Relaxed point defects in LiSi2Cu3O6 (C2/m)

Each is one defect in a periodic cell, named by the atoms that it adds and removes. Nearby atoms may have rearranged, and its site needn't be the most stable one. Unless it was free, the lattice is the bulk crystal's, which may come from another functional.

Cu in place of one O atom (Cu25Li8O47Si16, charge +3), loosely relaxed in r2SCAN:
96
Lattice="-7.9489 0 -5.6297 1.6059 -8.2693 -5.6229 -1.6059 -8.2693 5.6229" pbc="T T T"
Cu -5.938 -8.264 -9.67
Cu -4.184 -8.273 -8.183
O -7.316 -12.411 -6.585
O -4.666 -10.844 -6.581
O -7.063 -9.796 -6.564
O -2.285 -9.783 -6.597
O -0.21 -8.269 -6.629
O -2.286 -6.757 -6.595
O -7.065 -6.745 -6.563
O -4.668 -5.696 -6.58
O -7.318 -4.13 -6.584
O -4.952 -8.27 -6.481
Li -5.534 -12.327 -5.652
Li -5.535 -4.212 -5.653
Si -7.946 -11.022 -5.636
Si -3.164 -11.007 -5.631
Si -5.565 -9.635 -5.583
Si -0.794 -9.642 -5.641
Li -7.945 -8.27 -5.623
Si -5.566 -6.905 -5.582
Si -0.795 -6.897 -5.64
Si -3.165 -5.532 -5.63
Li -3.176 -8.27 -5.524
O -6.436 -14.002 -4.675
O -3.768 -12.399 -4.682
O -6.441 -10.893 -4.682
O -1.651 -10.86 -4.681
O 0.758 -9.783 -4.679
O -1.362 -8.27 -4.672
O 0.754 -6.753 -4.678
O -1.653 -5.68 -4.682
O -6.442 -5.647 -4.681
O -3.768 -4.139 -4.682
O -6.433 -2.539 -4.676
O -4.051 -9.812 -4.646
O -6.2 -8.27 -4.593
O -4.052 -6.728 -4.645
Cu -6.322 -11.032 -2.861
Cu -8.706 -9.744 -2.861
Cu -8.708 -6.796 -2.859
Cu -6.325 -5.508 -2.86
Cu -3.918 -15.053 -2.844
Cu -6.354 -13.977 -2.812
Cu -1.564 -13.815 -2.818
Cu -8.746 -12.403 -2.818
Cu -3.939 -12.398 -2.825
Cu -1.594 -10.985 -2.821
Cu 0.712 -9.793 -2.774
Cu -3.972 -9.703 -2.802
Cu -1.585 -8.27 -2.821
Cu -3.973 -6.838 -2.801
Cu 0.706 -6.746 -2.773
Cu -1.596 -5.554 -2.821
Cu -8.746 -4.136 -2.819
Cu -3.941 -4.143 -2.825
Cu -1.562 -2.725 -2.819
Cu -6.351 -2.567 -2.812
Cu -3.916 -1.487 -2.846
Cu -6.425 -8.27 -2.72
O -1.486 -13.953 -0.959
O -4.13 -12.436 -0.973
O -6.222 -10.962 -1.018
O -1.499 -10.888 -0.965
O -8.619 -9.844 -0.992
O -3.896 -9.808 -0.953
O -1.776 -8.27 -0.974
O -8.621 -6.698 -0.989
O -3.897 -6.732 -0.953
O -1.5 -5.651 -0.964
O -6.224 -5.577 -1.019
O -4.131 -4.105 -0.973
O -1.484 -2.585 -0.959
O -6.723 -8.27 -0.72
Si -7.089 -9.855 -0.126
Si -7.089 -6.685 -0.126
Si -0.013 -13.755 -0.014
Li -2.375 -12.414 -0.005
Si -4.713 -11.072 -0.015
Si -2.378 -9.648 -0.018
Li -4.768 -8.27 0.049
Si -2.379 -6.891 -0.017
Si -4.715 -5.468 -0.015
Si 0.002 -5.519 -0.005
Li -2.375 -4.125 -0.005
Si -0.01 -2.783 -0.014
O -5.684 -9.826 0.918
O -0.883 -9.803 0.937
O -3.002 -8.27 0.936
O -5.685 -6.715 0.921
O -0.885 -6.736 0.939
O -0.597 -12.415 0.962
O -3.258 -10.881 0.951
O -3.26 -5.659 0.951
O -0.596 -4.123 0.961
Cu -3.246 -8.269 2.76
Li -1.616 -8.273 4.755

Cu in place of one O atom (Cu25Li8O47Si16, charge -1), loosely relaxed in r2SCAN:
96
Lattice="-7.9489 0 -5.6297 1.6059 -8.2693 -5.6229 -1.6059 -8.2693 5.6229" pbc="T T T"
Cu -7.129 -9.682 -8.471
Cu -4.898 -8.317 -8.542
Cu -7.097 -6.833 -8.45
Cu -2.816 -7.719 -7.75
O -7.336 -12.38 -6.615
O -4.663 -10.851 -6.612
O -7.062 -9.778 -6.612
O -2.275 -9.788 -6.565
O -4.943 -8.252 -6.609
O -0.187 -8.24 -6.55
O -7.058 -6.729 -6.598
O -4.635 -5.67 -6.581
O -7.34 -4.135 -6.618
O -2.259 -6.698 -6.328
Si -7.939 -13.758 -5.654
Li -5.555 -12.385 -5.657
Si -5.555 -9.63 -5.667
Si -5.551 -6.868 -5.652
Li -5.553 -4.133 -5.7
Si -3.164 -11.006 -5.639
Si -0.765 -9.629 -5.625
Li -7.94 -8.255 -5.648
Si -7.942 -5.503 -5.643
Si -3.151 -5.481 -5.562
Si -0.757 -6.854 -5.549
Li -3.141 -8.234 -5.306
O -6.438 -13.906 -4.722
O -3.799 -12.356 -4.69
O -6.437 -10.857 -4.72
O -1.659 -10.863 -4.674
O -4.062 -9.778 -4.692
O 0.744 -9.799 -4.699
O -6.173 -8.253 -4.709
O 0.755 -6.72 -4.671
O -6.441 -5.636 -4.715
O -3.795 -4.109 -4.688
O -6.435 -2.614 -4.728
O -1.342 -8.267 -4.595
O -4.088 -6.704 -4.629
O -1.616 -5.558 -4.567
Cu -6.184 -13.957 -2.854
Cu -6.354 -11 -2.872
Cu -6.377 -8.261 -2.871
Cu -6.372 -5.502 -2.868
Cu -6.346 -2.711 -2.858
Cu -3.959 -1.541 -2.885
Cu -1.66 -13.863 -2.809
Cu -3.972 -12.487 -2.83
Cu -8.738 -12.394 -2.843
Cu -1.584 -10.988 -2.821
Cu -3.972 -9.71 -2.842
Cu -1.547 -8.263 -2.773
Cu -3.973 -6.819 -2.8
Cu -1.56 -5.49 -2.755
Cu -3.973 -4.102 -2.827
Cu -1.598 -2.684 -2.833
O -4.145 -12.406 -0.957
O -6.278 -10.892 -1.028
O -1.499 -10.862 -0.967
O -8.669 -9.815 -1.014
O -3.87 -9.8 -0.998
O -6.539 -8.262 -1.03
O -8.678 -6.71 -1.002
O -3.872 -6.723 -0.968
O -6.285 -5.626 -1.03
O -4.153 -4.115 -0.971
O -1.503 -2.593 -0.97
O -1.51 -13.913 -0.938
O -1.76 -8.253 -0.949
O -1.498 -5.648 -0.932
Li -4.759 -8.291 -0.211
Si -4.775 -11.019 -0.053
Si -7.167 -9.649 -0.066
Si -7.161 -6.873 -0.071
Li -2.376 -12.38 0
Si 0.005 -11.007 -0.028
Si -2.384 -9.631 -0.008
Si -2.381 -6.877 0.013
Si -4.792 -5.492 -0.047
Li -2.384 -4.115 0.001
Si 0.006 -2.757 -0.032
O -7.848 -8.294 0.831
O -0.594 -12.377 0.936
O -3.276 -10.851 0.924
O -5.664 -9.809 0.851
O -0.877 -9.779 0.93
O -3.01 -8.255 0.928
O -0.864 -6.742 0.943
O -3.23 -5.627 0.944
O -0.605 -4.125 0.938
Cu -5.55 -6.848 1.605
Cu -0.806 -9.692 2.775
Cu -3.513 -8.183 2.771
Cu -0.811 -6.831 2.787
Cu -0.803 -4.121 2.788
Li -1.61 -8.257 5.526

Cu in place of one O atom (Cu25Li8O47Si16, charge -3), loosely relaxed in r2SCAN:
96
Lattice="-7.9489 0 -5.6297 1.6059 -8.2693 -5.6229 -1.6059 -8.2693 5.6229" pbc="T T T"
Cu -5.286 -8.273 -9.886
Cu -6.946 -9.491 -8.449
Cu -6.939 -7.053 -8.448
Cu -4.223 -8.263 -8.037
O -7.34 -12.375 -6.611
O -0.222 -8.27 -6.626
O -7.339 -4.165 -6.611
O -4.674 -10.851 -6.542
O -7.046 -9.798 -6.537
O -2.282 -9.818 -6.534
O -7.045 -6.742 -6.536
O -2.281 -6.721 -6.535
O -4.674 -5.688 -6.541
O -4.921 -8.271 -6.312
Li -5.559 -12.396 -5.66
Li -5.558 -4.144 -5.659
Si -3.177 -11.03 -5.611
Si -0.777 -9.662 -5.632
Si -0.777 -6.877 -5.631
Si -3.176 -5.51 -5.61
Si -5.578 -9.648 -5.546
Li -3.165 -8.27 -5.491
Si -5.577 -6.893 -5.545
O -6.459 -13.885 -4.724
O -3.787 -12.416 -4.675
O -6.461 -10.898 -4.656
O -1.658 -10.893 -4.671
O 0.731 -9.825 -4.749
O -1.363 -8.27 -4.671
O 0.731 -6.715 -4.75
O -6.461 -5.642 -4.656
O -1.657 -5.647 -4.67
O -3.787 -4.124 -4.675
O -6.459 -2.656 -4.725
O -4.062 -9.846 -4.608
O -6.267 -8.27 -4.578
O -4.061 -6.694 -4.608
Cu -3.935 -15.199 -2.826
Cu -6.351 -13.946 -2.823
Cu -1.606 -13.752 -2.843
Cu -3.981 -12.439 -2.817
Cu 0.806 -12.36 -2.84
Cu -6.374 -11.101 -2.81
Cu -1.56 -11.04 -2.821
Cu -3.972 -9.649 -2.785
Cu -6.373 -8.27 -2.773
Cu -1.485 -8.27 -2.813
Cu -3.971 -6.891 -2.785
Cu -1.56 -5.5 -2.821
Cu -6.373 -5.44 -2.81
Cu 0.806 -4.18 -2.84
Cu -3.98 -4.1 -2.817
Cu -1.608 -2.789 -2.843
Cu -6.352 -2.588 -2.824
Cu -3.939 -1.339 -2.826
O -1.518 -13.909 -0.987
O -4.169 -12.406 -0.959
O -6.277 -10.89 -0.97
O -1.503 -10.868 -0.969
O -8.662 -9.872 -1.041
O -3.891 -9.793 -0.951
O -6.539 -8.27 -0.96
O -1.775 -8.271 -0.974
O -8.662 -6.668 -1.041
O -3.891 -6.746 -0.95
O -6.278 -5.65 -0.97
O -1.504 -5.672 -0.968
O -4.17 -4.134 -0.96
O -1.518 -2.631 -0.987
Si -0.009 -13.757 -0.038
Li -2.396 -12.397 -0.023
Si -4.789 -11.025 -0.017
Si 0.002 -11.012 -0.019
Si -7.185 -9.642 -0.025
Si -2.393 -9.649 -0.023
Li -4.792 -8.27 0.025
Li 0.002 -8.27 -0.04
Si -7.186 -6.899 -0.023
Si -2.392 -6.892 -0.022
Si -4.79 -5.515 -0.017
Si 0.002 -5.528 -0.02
Li -2.396 -4.143 -0.023
Si -0.01 -2.784 -0.039
O -0.632 -12.39 0.922
O -3.275 -10.875 0.921
O -5.662 -9.814 0.91
O -0.901 -9.794 0.914
O -3.008 -8.27 0.926
O -5.661 -6.727 0.91
O -0.9 -6.746 0.914
O -3.275 -5.665 0.92
O -0.632 -4.15 0.922
Cu -0.805 -9.665 2.754
Cu -3.256 -8.27 2.766
Cu -0.806 -6.874 2.754
Li -1.629 -8.269 4.947

Cu in place of one O atom (Cu25Li8O47Si16, charge +2, atomic moments summing to 0.8 μB), loosely relaxed in r2SCAN:
96
Lattice="-7.9489 0 -5.6297 1.6059 -8.2693 -5.6229 -1.6059 -8.2693 5.6229" pbc="T T T"
Cu -5.775 -8.27 -9.968
Cu -7.143 -4.156 -8.447
Cu -4.336 -8.268 -8.26
O -7.328 -12.397 -6.593
O -4.664 -10.856 -6.571
O -7.052 -9.784 -6.568
O -2.283 -9.791 -6.576
O -0.215 -8.27 -6.627
O -7.052 -6.756 -6.568
O -2.283 -6.748 -6.575
O -4.664 -5.684 -6.571
O -7.328 -4.144 -6.593
O -4.922 -8.27 -6.476
Li -5.542 -12.352 -5.644
Si -7.942 -11.012 -5.64
Si -3.162 -11.016 -5.62
Si -5.554 -9.637 -5.585
Si -0.789 -9.647 -5.63
Li -7.941 -8.27 -5.62
Si -5.555 -6.903 -5.585
Si -0.788 -6.893 -5.63
Si -7.942 -5.529 -5.64
Si -3.162 -5.522 -5.62
Li -5.542 -4.188 -5.644
Li -3.168 -8.27 -5.538
O -6.433 -13.914 -4.685
O -3.767 -12.403 -4.671
O -6.442 -10.885 -4.674
O -1.645 -10.87 -4.673
O 0.753 -9.792 -4.677
O -1.36 -8.27 -4.665
O 0.753 -6.748 -4.676
O -6.443 -5.655 -4.674
O -1.645 -5.67 -4.673
O -3.768 -4.136 -4.668
O -6.433 -2.625 -4.685
O -4.046 -9.815 -4.64
O -6.189 -8.27 -4.603
O -4.046 -6.724 -4.641
Cu -8.685 -9.777 -2.858
Cu -8.685 -6.762 -2.857
Cu -3.957 -15.074 -2.817
Cu -6.355 -13.9 -2.809
Cu -1.573 -13.816 -2.815
Cu -3.949 -12.4 -2.815
Cu 0.805 -12.384 -2.818
Cu -6.325 -11.017 -2.837
Cu -1.579 -10.975 -2.815
Cu -3.968 -9.7 -2.796
Cu 0.783 -9.707 -2.789
Cu -1.576 -8.27 -2.814
Cu -3.969 -6.84 -2.796
Cu 0.783 -6.833 -2.789
Cu -1.58 -5.565 -2.815
Cu -6.326 -5.523 -2.837
Cu -3.95 -4.14 -2.813
Cu -1.573 -2.724 -2.815
Cu -6.355 -2.639 -2.808
Cu -3.958 -1.464 -2.818
Cu -6.402 -8.27 -2.735
O -1.488 -13.946 -0.956
O -4.14 -12.422 -0.964
O -6.242 -10.918 -0.98
O -1.499 -10.876 -0.96
O -8.631 -9.84 -0.978
O -1.776 -8.27 -0.967
O -8.631 -6.7 -0.977
O -1.499 -5.664 -0.96
O -6.243 -5.622 -0.98
O -4.141 -4.118 -0.962
O -1.488 -2.593 -0.955
O -3.9 -9.801 -0.946
O -3.899 -6.74 -0.946
O -6.668 -8.27 -0.787
Si -7.12 -9.795 -0.056
Si -7.12 -6.745 -0.056
Si -0.01 -13.744 -0.008
Li -2.379 -12.405 -0.003
Si -4.731 -11.058 -0.004
Si -2.382 -9.645 -0.011
Li -4.779 -8.27 0.029
Si -2.382 -6.895 -0.011
Si -4.731 -5.484 -0.004
Li -2.379 -4.135 -0.004
Si -0.01 -2.796 -0.008
O -5.684 -9.82 0.943
O -0.88 -9.798 0.938
O -3.006 -8.27 0.941
O -5.684 -6.72 0.945
O -0.88 -6.742 0.938
O -0.609 -12.403 0.954
O -3.259 -10.877 0.954
O -3.259 -5.663 0.954
O -0.609 -4.137 0.953
Cu -3.312 -8.269 2.754
Li -1.629 -8.27 4.585

Cu in place of one O atom (Cu25Li8O47Si16, charge -2, atomic moments summing to 0.7 μB), loosely relaxed in r2SCAN:
96
Lattice="-7.9489 0 -5.6297 1.6059 -8.2693 -5.6229 -1.6059 -8.2693 5.6229" pbc="T T T"
Cu -5.314 -8.272 -9.889
Cu -6.962 -7.028 -8.45
Cu -6.965 -9.511 -8.449
Cu -4.245 -8.266 -8.05
O -7.338 -12.377 -6.615
O -0.225 -8.27 -6.632
O -7.339 -4.163 -6.614
O -4.673 -10.854 -6.544
O -7.047 -9.796 -6.543
O -2.287 -9.812 -6.546
O -7.047 -6.745 -6.544
O -2.287 -6.728 -6.546
O -4.673 -5.686 -6.544
O -4.912 -8.27 -6.314
Li -5.557 -12.398 -5.656
Li -5.557 -4.142 -5.655
Si -3.174 -11.032 -5.612
Si -0.78 -9.661 -5.635
Si -0.779 -6.879 -5.635
Si -3.174 -5.508 -5.612
Si -5.576 -9.646 -5.548
Li -3.166 -8.27 -5.482
Si -5.577 -6.894 -5.548
O -6.458 -13.888 -4.719
O -3.783 -12.417 -4.669
O -6.459 -10.899 -4.657
O -1.651 -10.891 -4.67
O 0.736 -9.812 -4.749
O -1.362 -8.27 -4.673
O 0.737 -6.728 -4.75
O -6.459 -5.641 -4.657
O -1.651 -5.648 -4.67
O -3.783 -4.123 -4.669
O -6.458 -2.652 -4.719
O -4.059 -9.848 -4.608
O -6.264 -8.27 -4.58
O -4.059 -6.692 -4.608
Cu -3.953 -15.159 -2.821
Cu -6.359 -13.964 -2.822
Cu -1.601 -13.786 -2.841
Cu -3.984 -12.432 -2.815
Cu 0.812 -12.354 -2.841
Cu -6.37 -11.063 -2.808
Cu -1.553 -11.002 -2.823
Cu -3.974 -9.688 -2.784
Cu -6.37 -8.27 -2.775
Cu -1.497 -8.27 -2.815
Cu -3.973 -6.852 -2.784
Cu -6.369 -5.478 -2.807
Cu -1.552 -5.538 -2.823
Cu 0.812 -4.187 -2.84
Cu -3.984 -4.107 -2.815
Cu -1.602 -2.754 -2.841
Cu -6.359 -2.572 -2.822
Cu -3.956 -1.38 -2.821
O -1.517 -13.913 -0.989
O -4.168 -12.404 -0.961
O -6.277 -10.883 -0.962
O -1.505 -10.87 -0.973
O -8.663 -9.866 -1.045
O -6.537 -8.27 -0.96
O -1.777 -8.27 -0.976
O -8.663 -6.674 -1.045
O -6.277 -5.657 -0.961
O -1.505 -5.67 -0.973
O -4.169 -4.135 -0.961
O -1.517 -2.627 -0.989
O -3.893 -9.791 -0.949
O -3.893 -6.749 -0.95
Si -0.006 -13.757 -0.038
Li -2.394 -12.398 -0.024
Si -4.786 -11.024 -0.011
Si 0.002 -11.015 -0.022
Si -7.186 -9.636 -0.021
Si -2.391 -9.649 -0.023
Li -4.788 -8.27 0.021
Li 0.003 -8.27 -0.036
Si -7.186 -6.905 -0.02
Si -2.391 -6.891 -0.022
Si -4.785 -5.516 -0.011
Si 0.003 -5.526 -0.022
Li -2.394 -4.142 -0.024
Si -0.007 -2.782 -0.038
O -0.631 -12.394 0.924
O -3.27 -10.877 0.928
O -5.661 -9.805 0.923
O -0.896 -9.794 0.915
O -3.001 -8.27 0.929
O -5.66 -6.735 0.923
O -0.896 -6.746 0.915
O -3.27 -5.662 0.929
O -0.63 -4.146 0.923
Cu -0.792 -9.723 2.75
Cu -3.268 -8.27 2.761
Cu -0.792 -6.818 2.751
Li -1.633 -8.27 4.938

Cu in place of one Si atom (Cu25Li8O48Si15, charge -3), loosely relaxed in r2SCAN:
96
Lattice="-7.9489 0 -5.6297 1.6059 -8.2693 -5.6229 -1.6059 -8.2693 5.6229" pbc="T T T"
Cu -4.757 -8.26 -8.437
O -7.262 -12.161 -6.673
O -4.681 -10.861 -6.574
O -2.303 -9.833 -6.59
O -7.063 -9.674 -6.559
O -0.208 -8.315 -6.595
O -4.943 -8.248 -6.572
O -2.398 -6.801 -6.558
O -7.061 -6.719 -6.565
O -4.708 -5.639 -6.553
O -7.326 -4.131 -6.574
Li -5.644 -12.444 -5.618
Si -3.189 -11.039 -5.63
Si -0.803 -9.657 -5.629
Si -5.575 -9.626 -5.626
Li -3.199 -8.284 -5.631
Si -5.571 -6.876 -5.614
Si -0.81 -6.908 -5.633
Si -3.185 -5.528 -5.628
Li -5.563 -4.131 -5.615
O -3.778 -12.411 -4.68
O -1.675 -10.905 -4.687
O -6.432 -10.822 -4.667
O -4.057 -9.795 -4.676
O 0.705 -9.81 -4.682
O -1.508 -8.336 -4.704
O -4.088 -6.733 -4.658
O -1.72 -5.674 -4.675
O -6.46 -5.643 -4.663
O -3.79 -4.139 -4.665
O -6.447 -2.62 -4.674
O -6.199 -13.99 -4.588
O -6.164 -8.239 -4.65
O 0.546 -6.931 -4.587
Cu -3.976 -15.141 -2.816
Cu -6.288 -13.88 -2.797
Cu -1.665 -13.88 -2.836
Cu -3.976 -12.435 -2.816
Cu -8.749 -12.299 -2.803
Cu 0.796 -12.3 -2.829
Cu -6.368 -10.986 -2.815
Cu -1.583 -10.985 -2.818
Cu -3.976 -9.704 -2.816
Cu 0.8 -9.626 -2.807
Cu -6.349 -8.278 -2.79
Cu -1.604 -8.278 -2.841
Cu -8.668 -6.913 -2.84
Cu 0.715 -6.913 -2.792
Cu -3.976 -6.85 -2.816
Cu -6.377 -5.55 -2.803
Cu -1.575 -5.549 -2.832
Cu -3.976 -4.139 -2.816
Cu -6.396 -2.713 -2.809
Cu -1.557 -2.714 -2.825
Cu -3.976 -1.446 -2.816
O -1.755 -13.99 -1.045
O -4.175 -12.411 -0.952
O -1.52 -10.821 -0.966
O -8.656 -9.811 -0.951
O -3.896 -9.796 -0.955
O -1.789 -8.238 -0.981
O -8.497 -6.934 -1.046
O -3.864 -6.733 -0.974
O -6.232 -5.675 -0.959
O -1.494 -5.642 -0.973
O -4.162 -4.137 -0.967
O -1.505 -2.62 -0.96
O -6.278 -10.906 -0.947
O -6.444 -8.337 -0.928
Li 0 -16.457 0.002
Cu -0.002 -13.79 -0.005
Li -2.31 -12.446 -0.008
Si -4.766 -11.039 -0.003
Si -0.002 -10.996 -0.002
Si -7.148 -9.658 -0.003
Si -2.378 -9.627 -0.008
Li -4.754 -8.283 0
Li -0.002 -8.236 -0.002
Si -7.143 -6.907 0
Si -2.38 -6.873 -0.019
Si -4.768 -5.527 -0.005
Si -0.004 -5.498 -0.002
Li -2.389 -4.131 -0.018
Si -0.002 -2.747 -0.002
O -3.272 -10.86 0.939
O -0.889 -9.675 0.927
O -3.008 -8.246 0.938
O -5.555 -6.8 0.926
O -0.891 -6.72 0.935
O -3.245 -5.638 0.921
O -0.627 -4.13 0.942
O -0.689 -12.16 1.041
O -5.648 -9.833 0.959
O -7.743 -8.315 0.961
Cu -0.803 -9.628 2.805
Cu -3.194 -8.26 2.803

Cu in place of one Si atom (Cu25Li8O48Si15, charge -2, atomic moments summing to 1 μB), loosely relaxed in r2SCAN:
96
Lattice="-7.9489 0 -5.6297 1.6059 -8.2693 -5.6229 -1.6059 -8.2693 5.6229" pbc="T T T"
Cu -4.754 -8.272 -8.441
O -7.273 -12.182 -6.662
O -4.679 -10.861 -6.58
O -2.301 -9.827 -6.588
O -7.065 -9.688 -6.566
O -0.207 -8.308 -6.592
O -4.941 -8.248 -6.58
O -2.354 -6.78 -6.568
O -7.063 -6.721 -6.57
O -4.695 -5.645 -6.578
O -7.328 -4.131 -6.578
Li -5.632 -12.431 -5.64
Si -3.188 -11.035 -5.629
Si -0.802 -9.659 -5.625
Si -5.569 -9.626 -5.63
Li -3.192 -8.278 -5.638
Si -5.565 -6.875 -5.623
Si -0.802 -6.919 -5.61
Si -3.18 -5.521 -5.632
Li -5.56 -4.133 -5.626
O -6.288 -13.978 -4.653
O -3.789 -12.409 -4.674
O -1.678 -10.901 -4.68
O -6.434 -10.823 -4.672
O -4.057 -9.792 -4.677
O 0.705 -9.813 -4.673
O -1.496 -8.33 -4.69
O -6.164 -8.239 -4.659
O -4.079 -6.731 -4.668
O -1.711 -5.677 -4.672
O -6.454 -5.645 -4.671
O -3.787 -4.137 -4.67
O -6.446 -2.619 -4.676
O 0.566 -6.947 -4.582
Cu -3.976 -15.132 -2.817
Cu -6.337 -13.87 -2.828
Cu -1.616 -13.869 -2.807
Cu -3.976 -12.414 -2.816
Cu -8.753 -12.321 -2.803
Cu 0.799 -12.324 -2.824
Cu -6.363 -10.975 -2.819
Cu -1.588 -10.974 -2.814
Cu -3.976 -9.697 -2.816
Cu 0.801 -9.65 -2.806
Cu -6.33 -8.28 -2.801
Cu -1.622 -8.279 -2.832
Cu -8.683 -6.887 -2.848
Cu 0.734 -6.883 -2.788
Cu -3.976 -6.844 -2.817
Cu -6.366 -5.552 -2.811
Cu -1.586 -5.552 -2.823
Cu -3.976 -4.138 -2.816
Cu -6.38 -2.711 -2.814
Cu -1.572 -2.71 -2.818
Cu -3.976 -1.448 -2.816
O -8.513 -6.954 -1.056
O -1.668 -13.975 -0.982
O -4.164 -12.409 -0.958
O -6.275 -10.903 -0.953
O -1.519 -10.823 -0.961
O -8.657 -9.815 -0.957
O -3.895 -9.793 -0.955
O -1.789 -8.238 -0.974
O -3.873 -6.73 -0.965
O -6.241 -5.676 -0.962
O -1.5 -5.643 -0.964
O -4.165 -4.137 -0.963
O -1.507 -2.618 -0.956
O -6.453 -8.333 -0.942
Li -0.001 -16.49 -0.002
Cu -0.005 -13.824 -0.002
Li -2.322 -12.43 0.012
Si -4.765 -11.034 -0.004
Si -0.004 -10.992 0.001
Si -7.149 -9.661 -0.007
Si -2.382 -9.626 -0.002
Li -4.76 -8.278 0.006
Li -0.002 -8.237 -0.003
Si -7.15 -6.919 -0.025
Si -2.386 -6.873 -0.011
Si -4.773 -5.521 -0.001
Si -0.003 -5.496 -0.002
Li -2.393 -4.132 -0.006
Si -0.002 -2.751 0
O -3.274 -10.86 0.947
O -0.888 -9.683 0.934
O -3.011 -8.247 0.946
O -5.598 -6.78 0.935
O -0.889 -6.721 0.936
O -3.259 -5.645 0.944
O -0.625 -4.13 0.949
O -0.687 -12.174 1.038
O -5.651 -9.827 0.957
O -7.745 -8.308 0.957
Cu -0.804 -9.648 2.805
Cu -3.198 -8.271 2.806

Si in place of one O atom (Cu24Li8O47Si17, charge +2), loosely relaxed in r2SCAN:
96
Lattice="-7.9489 0 -5.6297 1.6059 -8.2693 -5.6229 -1.6059 -8.2693 5.6229" pbc="T T T"
Si -5.915 -8.274 -10.026
Cu -7.127 -12.326 -8.458
Cu -7.127 -4.215 -8.455
Cu -7.126 -9.639 -8.367
Cu -7.122 -6.9 -8.37
Cu -4.92 -8.268 -8.184
O -0.211 -8.27 -6.665
O -7.31 -12.379 -6.601
O -2.298 -9.789 -6.574
O -2.297 -6.75 -6.576
O -7.311 -4.161 -6.598
O -4.66 -10.86 -6.543
O -7.037 -9.788 -6.513
O -7.035 -6.754 -6.516
O -4.66 -5.681 -6.543
O -4.862 -8.27 -6.358
Si -7.917 -13.742 -5.689
Si -0.805 -9.627 -5.677
Si -0.804 -6.912 -5.678
Si -7.919 -2.797 -5.69
Li -5.525 -12.364 -5.614
Si -7.936 -11.024 -5.635
Si -3.156 -11.026 -5.604
Li -7.933 -8.271 -5.603
Si -7.935 -5.521 -5.636
Si -3.156 -5.513 -5.605
Li -5.527 -4.172 -5.617
Si -5.541 -9.649 -5.53
Li -3.165 -8.27 -5.504
Si -5.542 -6.892 -5.531
O -6.449 -13.978 -4.694
O -1.599 -10.847 -4.674
O 0.863 -9.641 -4.73
O -1.342 -8.268 -4.683
O 0.867 -6.898 -4.732
O -1.599 -5.691 -4.675
O -6.452 -2.565 -4.694
O -3.753 -12.418 -4.643
O -6.44 -10.908 -4.644
O -4.03 -9.845 -4.599
O -6.196 -8.271 -4.564
O -4.03 -6.695 -4.601
O -6.441 -5.632 -4.646
O -3.754 -4.121 -4.644
Cu -8.661 -9.864 -2.904
Cu -8.654 -6.676 -2.905
Cu -4.063 -15.148 -2.813
Cu -6.36 -13.886 -2.796
Cu -1.58 -13.833 -2.807
Cu -3.948 -12.418 -2.791
Cu -6.314 -11.063 -2.811
Cu -1.537 -10.956 -2.817
Cu -3.957 -9.717 -2.77
Cu -1.55 -8.27 -2.82
Cu -3.954 -6.82 -2.771
Cu -1.536 -5.584 -2.818
Cu -6.31 -5.472 -2.814
Cu -3.947 -4.12 -2.792
Cu -6.362 -2.655 -2.796
Cu -1.582 -2.707 -2.805
Cu -4.065 -1.39 -2.811
Cu -6.385 -8.27 -2.746
O -8.624 -9.89 -1.068
O -8.618 -6.648 -1.067
O -6.241 -10.918 -0.962
O -1.497 -10.891 -0.962
O -1.765 -8.271 -0.973
O -1.496 -5.65 -0.964
O -6.237 -5.617 -0.965
O -1.476 -13.967 -0.938
O -4.139 -12.418 -0.939
O -3.9 -9.797 -0.931
O -6.623 -8.267 -0.883
O -3.896 -6.74 -0.931
O -4.136 -4.119 -0.94
O -1.479 -2.574 -0.936
Si -7.144 -9.736 -0.097
Si -7.136 -6.796 -0.102
Li -2.378 -12.404 0.008
Si -4.749 -11.037 0.016
Si -2.381 -9.649 -0.015
Li -4.771 -8.27 0.02
Si -2.379 -6.892 -0.016
Si -4.745 -5.5 0.015
Li -2.377 -4.134 0.007
O -0.601 -12.453 0.946
O -5.724 -9.765 0.949
O -0.881 -9.816 0.923
O -2.991 -8.269 0.928
O -5.72 -6.772 0.946
O -0.879 -6.727 0.923
O -0.601 -4.09 0.941
O -3.269 -10.864 0.968
O -3.266 -5.674 0.966
Cu -3.387 -8.271 2.715
Li -1.574 -8.264 4.358
